Relaxed point defects in Ca6ZrO8 (Fm-3m)

Each is one defect in a periodic cell, named by the atoms that it adds and removes. Nearby atoms may have rearranged, and its site needn't be the most stable one. Unless it was free, the lattice is the bulk crystal's, which may come from another functional.

One interstitial Cu atom (Ca24CuO32Zr4, charge +3, atomic moments summing to 1.8 μB), loosely relaxed in r2SCAN:
61
Lattice="0 9.5416 0 -9.5416 0 0 0 0 9.5416" pbc="T T T"
O -6.832 4.774 0.037
O -4.764 6.847 0.037
Ca -7.166 7.178 0.003
O -9.532 0.001 2.101
Ca -4.754 2.245 2.227
Ca -2.225 4.768 2.223
Ca -9.513 2.36 2.347
Ca -7.199 4.774 2.349
Ca -4.76 7.216 2.347
Ca -2.35 9.527 2.347
Ca -7.17 0.002 2.369
O -7.121 2.394 2.378
O -2.372 2.389 2.371
O -2.381 7.133 2.379
Ca -9.528 7.183 2.37
O -7.138 7.152 2.397
O -4.718 4.725 2.514
O -4.755 0.005 2.676
O -9.53 4.767 2.674
Cu -4.293 4.331 4.299
O -4.706 2.548 4.703
O -2.506 4.727 4.717
O -2.677 0.004 4.754
O -6.829 0.057 4.762
Ca -2.227 2.244 4.752
Ca -7.199 2.368 4.757
O -9.529 2.693 4.755
Zr -9.431 4.778 4.76
O -7.414 4.788 4.773
O -0.038 6.849 4.763
Ca -7.194 7.209 4.77
Ca -2.346 7.214 4.758
O -4.771 7.418 4.771
Zr -4.761 9.432 4.76
O -4.763 0.057 6.829
O -0.037 4.774 6.833
O -7.136 2.415 7.135
O -2.38 2.394 7.119
O -7.147 7.161 7.146
O -2.399 7.152 7.136
Ca -7.164 0.02 7.165
Ca -2.37 0.001 7.17
Ca -9.528 2.38 7.171
Ca -4.759 2.366 7.198
Ca -7.192 4.786 7.19
Ca -2.348 4.773 7.196
Ca -4.772 7.21 7.193
Ca -0.004 7.177 7.166
O -9.537 0.007 7.42
O -4.772 4.787 7.409
Zr -4.761 4.777 9.426
Zr -9.528 0.005 9.526
O -7.416 0.008 9.537
O -2.11 0.001 9.53
O -9.531 2.128 9.529
Ca -7.171 2.381 9.526
Ca -2.348 2.359 9.511
O -4.756 2.693 9.528
O -2.676 4.767 9.528
Ca -2.372 7.183 9.526
O -9.539 7.433 9.539

One interstitial Cu atom (Ca24CuO32Zr4, charge -1), loosely relaxed in r2SCAN:
61
Lattice="0 9.5416 0 -9.5416 0 0 0 0 9.5416" pbc="T T T"
O -4.738 4.798 1.983
O -0.014 9.525 2.091
O -7.176 2.362 2.355
Ca -4.784 2.41 2.418
O -2.398 2.368 2.364
Ca -0.012 2.376 2.375
Ca -7.129 4.754 2.416
Ca -2.423 4.759 2.381
O -7.175 7.14 2.37
Ca -4.784 7.115 2.377
O -2.396 7.146 2.364
Ca -0.015 7.131 2.374
Ca -7.162 9.527 2.373
Ca -2.407 9.528 2.374
O -0.028 4.75 2.633
O -4.788 9.511 2.633
Cu -4.973 4.574 4.605
Ca -7.126 2.417 4.744
O -4.727 1.963 4.778
Ca -2.423 2.371 4.753
O -0.025 2.629 4.755
Zr -0.051 4.75 4.755
O -7.581 4.813 4.778
O -2.113 4.772 4.767
O -0.037 6.887 4.753
Ca -7.164 7.117 4.759
Ca -2.408 7.128 4.758
O -4.763 7.43 4.766
O -6.907 9.518 4.752
Zr -4.785 9.493 4.754
O -2.648 9.498 4.753
O -0.032 4.753 6.881
O -4.79 9.507 6.879
O -7.176 2.369 7.131
Ca -4.786 2.395 7.096
O -2.401 2.369 7.141
Ca -0.016 2.378 7.135
Ca -7.144 4.759 7.095
Ca -2.409 4.762 7.134
O -7.171 7.144 7.146
Ca -4.778 7.13 7.131
Ca -0.01 7.138 7.135
O -2.389 7.151 7.149
Ca -7.165 9.53 7.134
Ca -2.404 9.53 7.135
O -4.752 4.785 7.448
O -0.013 9.529 7.415
O -0.014 2.102 9.525
Ca -7.162 2.375 9.517
Ca -2.41 2.373 9.523
O -4.789 2.635 9.517
O -6.906 4.749 9.514
Zr -4.787 4.754 9.5
O -2.651 4.752 9.513
O -4.788 6.889 9.51
Ca -7.166 7.127 9.53
Ca -2.402 7.137 9.527
O -0.013 7.417 9.527
O -7.441 9.524 9.525
O -2.125 9.527 9.525
Zr -0.01 9.532 9.525

One interstitial Cu atom (Ca24CuO32Zr4, charge +2, atomic moments summing to 0.9 μB), loosely relaxed in r2SCAN:
61
Lattice="0 9.5416 0 -9.5416 0 0 0 0 9.5416" pbc="T T T"
O -6.838 4.781 0.043
O -4.762 6.854 0.036
Ca -7.157 7.177 0.001
O -9.534 0.012 2.098
Ca -4.759 2.255 2.237
Ca -2.239 4.78 2.238
Ca -7.168 0.003 2.374
Ca -9.52 2.378 2.355
O -7.135 2.391 2.376
O -2.365 2.38 2.365
O -4.687 4.732 2.436
Ca -7.169 4.774 2.368
Ca -9.528 7.189 2.373
O -7.14 7.157 2.392
Ca -4.754 7.19 2.37
O -2.372 7.157 2.37
Ca -2.36 9.536 2.356
O -4.763 0.002 2.667
O -9.519 4.78 2.666
Cu -4.248 4.221 4.266
O -4.74 2.392 4.728
O -2.419 4.746 4.689
O -6.849 0.049 4.764
O -2.668 0.003 4.761
Ca -2.232 2.248 4.756
Ca -7.184 2.374 4.76
O -9.53 2.681 4.76
Zr -9.487 4.776 4.756
O -7.445 4.79 4.775
O -0.034 6.857 4.761
Ca -7.181 7.204 4.766
Ca -2.367 7.193 4.753
O -4.777 7.464 4.776
Zr -4.764 9.511 4.761
O -4.766 0.052 6.847
O -0.044 4.781 6.839
O -7.145 2.41 7.145
O -2.378 2.392 7.132
O -7.145 7.157 7.145
O -2.395 7.158 7.14
Ca -7.162 0.014 7.161
Ca -2.375 0.003 7.166
Ca -9.531 2.393 7.169
Ca -4.762 2.372 7.182
Ca -7.189 4.782 7.183
Ca -2.365 4.775 7.171
Ca -4.768 7.207 7.179
Ca -0.002 7.179 7.157
O -9.537 0.014 7.417
O -4.774 4.789 7.438
Zr -9.527 0.001 9.524
O -7.416 0.014 9.536
O -2.107 0.012 9.53
O -9.534 2.123 9.532
Ca -7.17 2.394 9.53
Ca -2.357 2.377 9.52
O -4.761 2.682 9.528
Zr -4.758 4.775 9.477
O -2.668 4.779 9.519
Ca -2.375 7.189 9.527
O -9.536 7.433 9.535

One interstitial Cu atom (Ca48CuO64Zr8, charge +1), loosely relaxed in r2SCAN:
121
Lattice="-9.5416 0 9.5416 0 9.5416 9.5416 -9.5416 9.5416 0" pbc="T T T"
Ca -2.389 2.385 0.004
Ca -7.156 7.157 0.001
O -4.779 4.77 2.115
O -9.541 9.546 2.115
Ca -2.38 0.012 2.38
O -2.389 2.386 2.389
Ca -0.004 2.385 2.388
Ca -2.387 4.77 2.387
Ca -9.53 7.184 2.386
O -7.159 7.155 2.396
Ca -4.774 7.156 2.386
Ca -7.158 9.542 2.385
Zr -4.777 0.004 4.777
O -4.782 2.106 4.782
Zr -9.533 4.77 4.778
O -7.474 4.77 4.789
O -2.115 4.771 4.779
O -9.566 6.871 4.771
Ca -11.906 7.208 4.762
Ca -7.165 7.167 4.777
Ca -2.386 7.156 4.773
O -4.782 7.435 4.781
O -12.206 9.544 4.769
O -6.883 9.546 4.772
Zr -4.777 9.537 4.777
Ca -11.928 11.926 4.774
Ca -7.166 11.925 4.771
O -9.543 12.201 4.773
Zr -9.547 14.312 4.779
O -9.574 4.77 6.873
O -14.314 9.536 6.883
O -4.773 9.546 6.883
O -9.546 14.312 6.888
O -7.16 2.394 7.16
Ca -11.937 4.771 7.188
Ca -7.179 4.77 7.178
O -7.16 7.147 7.16
Ca -14.313 7.157 7.166
O -11.927 7.157 7.153
Ca -9.55 7.161 7.165
Ca -4.777 7.166 7.165
O -2.397 7.155 7.159
Ca -0.001 7.157 7.156
Ca -11.927 9.54 7.158
Ca -7.16 9.544 7.16
Ca -2.385 9.542 7.158
Ca -14.319 11.915 7.165
O -11.938 11.927 7.159
Ca -9.543 11.925 7.156
O -7.159 11.925 7.158
Ca -4.772 11.925 7.166
Ca -11.923 14.312 7.158
Ca -7.165 14.312 7.164
O -9.544 9.538 7.429
O -4.789 4.77 7.474
Zr -9.541 0.003 9.541
O -9.542 2.115 9.542
O -12.207 4.77 9.543
Zr -4.778 4.77 9.533
O -14.315 6.881 9.543
Ca -11.93 7.155 9.545
Ca -7.165 7.161 9.549
Ca -2.386 7.184 9.53
O -9.542 7.425 9.541
O -16.971 9.543 9.543
O -11.657 9.537 9.54
Zr -9.541 9.538 9.541
O -7.43 9.538 9.543
O -2.116 9.546 9.54
O -9.545 11.652 9.545
Ca -16.706 11.921 9.55
Ca -11.928 11.899 9.53
Ca -7.157 11.925 9.543
O -4.774 12.201 9.543
O -12.209 14.312 9.53
O -6.888 14.312 9.546
Zr -4.779 14.312 9.546
O -9.545 16.972 9.545
O -6.874 4.771 9.573
O -4.771 6.871 9.565
O -14.312 12.212 9.566
O -9.541 9.537 11.657
O -14.309 14.313 11.814
Ca -11.776 14.312 11.776
Ca -7.188 4.771 11.937
O -11.931 7.155 11.931
Ca -9.545 7.155 11.93
O -7.153 7.158 11.927
Ca -4.763 7.208 11.906
Ca -11.922 9.529 11.922
Ca -7.159 9.54 11.927
O -16.695 11.925 11.927
Ca -14.304 11.876 11.908
O -11.908 11.924 11.908
Ca -9.53 11.899 11.927
O -7.159 11.927 11.938
Ca -4.774 11.927 11.927
Ca -7.159 14.312 11.923
O -11.908 16.701 11.908
O -9.544 4.77 12.207
O -14.311 9.538 12.206
O -4.77 9.544 12.206
O -9.531 14.312 12.209
Cu -13.675 14.321 13.674
O -9.544 6.881 14.315
Ca -7.166 7.157 14.313
O -12.206 9.538 14.311
O -6.883 9.536 14.314
O -14.304 11.693 14.304
Ca -11.908 11.876 14.304
Ca -7.165 11.916 14.318
O -9.566 12.212 14.312
O -16.955 14.312 14.316
O -11.815 14.313 14.308
O -14.304 16.93 14.303
O -11.927 11.925 16.695
Ca -9.55 11.921 16.706
O -16.7 16.699 16.7
Ca -16.702 19.079 16.701
O -9.543 9.544 16.971
O -14.316 14.312 16.955

One interstitial Cu atom (Ca48CuO64Zr8, atomic moments summing to 0.6 μB), relaxed in r2SCAN:
121
Lattice="-9.5416 0 9.5416 0 9.5416 9.5416 -9.5416 9.5416 0" pbc="T T T"
Zr -0.002 0.005 0.002
Ca -2.391 2.39 0.003
Zr -4.778 4.771 0.024
Ca -7.156 7.157 0.004
O -4.775 4.771 2.14
O -9.542 9.547 2.115
Ca -2.385 0.01 2.385
Ca -4.773 2.389 2.389
O -2.388 2.388 2.388
Ca -0.003 2.39 2.391
Ca -7.155 4.771 2.39
Ca -2.388 4.771 2.388
Ca -9.537 7.169 2.387
O -7.16 7.158 2.394
Ca -4.774 7.153 2.39
Ca -7.159 9.543 2.391
Zr -4.775 0.023 4.775
O -4.778 2.132 4.778
Ca -7.159 2.388 4.776
Ca -2.389 2.389 4.774
Zr -9.537 4.771 4.769
O -7.44 4.772 4.779
O -2.139 4.771 4.776
Zr -0.024 4.771 4.778
O -9.547 6.879 4.773
Ca -11.926 7.179 4.764
Ca -7.16 7.155 4.776
Ca -2.389 7.153 4.774
O -4.778 7.411 4.778
O -6.888 9.533 4.775
Zr -4.775 9.52 4.775
O -12.2 9.553 4.773
O -9.552 12.197 4.774
O -9.556 4.772 6.876
O -4.775 9.533 6.888
O -14.316 9.552 6.889
O -9.558 14.313 6.893
Ca -7.159 0 7.159
Ca -9.55 2.388 7.162
O -7.162 2.393 7.162
Ca -4.776 2.388 7.159
Ca -7.163 4.772 7.163
Ca -2.39 4.771 7.155
O -11.93 7.155 7.154
Ca -9.55 7.155 7.162
O -7.162 7.15 7.162
Ca -4.776 7.155 7.16
O -2.394 7.158 7.16
Ca -0.004 7.157 7.157
Ca -11.933 9.541 7.159
Ca -7.159 9.543 7.159
Ca -2.391 9.543 7.16
O -11.935 11.926 7.16
Ca -9.545 11.928 7.157
O -7.159 11.926 7.16
Ca -7.159 14.313 7.159
O -4.779 4.772 7.44
O -9.545 9.538 7.431
O -9.544 2.118 9.544
O -12.202 4.771 9.546
Zr -4.769 4.771 9.537
O -4.773 6.879 9.547
Ca -11.933 7.153 9.545
Ca -2.387 7.169 9.537
O -9.544 7.425 9.544
O -16.972 9.546 9.546
O -11.657 9.537 9.542
Zr -9.543 9.538 9.544
O -7.431 9.538 9.546
O -2.115 9.547 9.542
O -9.545 11.651 9.545
Ca -11.928 11.915 9.537
Ca -7.156 11.928 9.545
O -14.314 12.204 9.545
O -12.198 14.313 9.526
O -9.545 16.975 9.545
Ca -7.162 2.388 9.55
O -6.875 4.772 9.556
O -14.316 6.887 9.553
Ca -7.161 7.155 9.55
O -4.774 12.197 9.552
O -6.893 14.313 9.558
O -9.542 9.537 11.657
O -14.271 14.31 11.672
O -11.929 7.155 11.93
Ca -9.544 7.153 11.933
O -7.154 7.155 11.93
Ca -4.763 7.179 11.926
Ca -11.926 9.532 11.926
Ca -7.159 9.541 11.933
O -16.696 11.928 11.93
Ca -14.305 11.903 11.924
O -11.914 11.915 11.914
Ca -9.537 11.915 11.928
O -7.16 11.926 11.935
Ca -11.861 14.312 11.862
O -11.916 16.709 11.916
Ca -16.695 14.312 11.955
O -9.546 4.771 12.202
O -14.314 9.529 12.201
O -4.772 9.553 12.2
O -9.526 14.313 12.198
Cu -13.922 14.303 13.922
O -9.553 6.887 14.316
O -12.201 9.529 14.314
O -6.888 9.552 14.316
O -14.311 11.611 14.311
Ca -16.693 11.937 14.316
Ca -11.924 11.903 14.305
O -9.545 12.204 14.315
O -17.027 14.312 14.331
O -11.671 14.311 14.271
Ca -16.693 16.689 14.316
O -14.313 17.017 14.313
Ca -14.316 11.937 16.693
O -11.93 11.928 16.696
Ca -11.955 14.313 16.695
O -16.702 16.7 16.702
Ca -14.316 16.689 16.693
O -9.546 9.546 16.972
O -14.331 14.312 17.027
